Relaxed crystal structures

Ba3N (P63/mcm), relaxed in r2SCAN+rVV10:
{"group": "P6_3/mcm", "cell": {"a": 7.69, "c": 6.995}, "sites": [["Ba", "6g", 0.2696, 0, 0.25], ["N", "2b", 0, 0, 0]]}

Ba3P (P63/mcm), relaxed in r2SCAN+rVV10:
{"group": "P6_3/mcm", "cell": {"a": 7.955, "c": 8.091}, "sites": [["Ba", "6g", 0.3006, 0, 0.25], ["P", "2b", 0, 0, 0]]}

Ba3P (R-3m), relaxed in r2SCAN+rVV10:
{"group": "R-3m", "cell": {"a": 4.616, "c": 35.046}, "sites": [["Ba", "3a", 0, 0, 0], ["Ba", "6c", 0, 0, 0.2154], ["P", "3b", 0, 0, 0.5]]}

Ba3As (C2/m), relaxed in r2SCAN+rVV10:
{"group": "C2/m", "cell": {"a": 8.168, "b": 13.985, "c": 8.227, "beta": 110.89}, "sites": [["Ba", "4i", 0.2438, 0, 0.2467], ["Ba", "8j", 0.2542, 0.3312, 0.2344], ["As", "4g", 0, 0.1659, 0]]}

CsBa3 (Fm-3m), relaxed in r2SCAN+rVV10:
{"group": "Fm-3m", "cell": {"a": 10.421}, "sites": [["Cs", "4a", 0, 0, 0], ["Ba", "4b", 0.5, 0.5, 0.5], ["Ba", "8c", 0.25, 0.25, 0.25]]}

Ba3O (P63/mcm), relaxed in r2SCAN+rVV10:
{"group": "P6_3/mcm", "cell": {"a": 7.682, "c": 6.661}, "sites": [["Ba", "6g", 0.2842, 0, 0.25], ["O", "2b", 0, 0, 0]]}

Ba3C (P63/mcm), relaxed in r2SCAN+D3:
{"group": "P6_3/mcm", "cell": {"a": 7.695, "c": 7.295}, "sites": [["Ba", "6g", 0.2727, 0, 0.25], ["C", "2b", 0, 0, 0]]}

Ba3Sb (C2/m), relaxed in r2SCAN+rVV10:
{"group": "C2/m", "cell": {"a": 15.27, "b": 4.881, "c": 10.704, "beta": 93.84}, "sites": [["Ba", "4i", 0.0697, 0, 0.2269], ["Ba", "4i", 0.343, 0, 0.0687], ["Ba", "4i", 0.358, 0, 0.4456], ["Sb", "4i", 0.2582, 0, 0.7386]]}

Ba3Sb (Cmcm), no spin, relaxed in r2SCAN+rVV10:
{"group": "Cmcm", "cell": {"a": 4.834, "b": 15.609, "c": 10.465}, "sites": [["Ba", "4c", 0, 0.0735, 0.25], ["Ba", "8f", 0, 0.3532, 0.0594], ["Sb", "4c", 0, 0.7417, 0.25]]}

Ba3Ge (Cmcm), relaxed in r2SCAN+rVV10:
{"group": "Cmcm", "cell": {"a": 4.842, "b": 14.891, "c": 10.141}, "sites": [["Ba", "4c", 0, 0.0779, 0.25], ["Ba", "8f", 0, 0.3479, 0.0668], ["Ge", "4c", 0, 0.7463, 0.25]]}

Ba3P (P-31m), relaxed in r2SCAN+rVV10:
{"group": "P-31m", "cell": {"a": 7.911, "c": 7.911}, "sites": [["Ba", "6k", 0.3434, 0, 0.2283], ["P", "2c", "1/3", "2/3", 0]]}

Ba3P (C2/m), relaxed in r2SCAN+rVV10:
{"group": "C2/m", "cell": {"a": 8.06, "b": 13.775, "c": 8.191, "beta": 111.04}, "sites": [["Ba", "4i", 0.2393, 0, 0.2442], ["Ba", "8j", 0.2559, 0.3295, 0.2305], ["P", "4g", 0, 0.1658, 0]]}

Ba3P (C2/m), relaxed in LDA:
{"group": "C2/m", "cell": {"a": 7.632, "b": 13.231, "c": 7.968, "beta": 108.4}, "sites": [["Ba", "4i", 0.2369, 0, 0.2337], ["Ba", "8j", 0.2458, 0.3307, 0.2327], ["P", "4g", 0, 0.1665, 0]]}
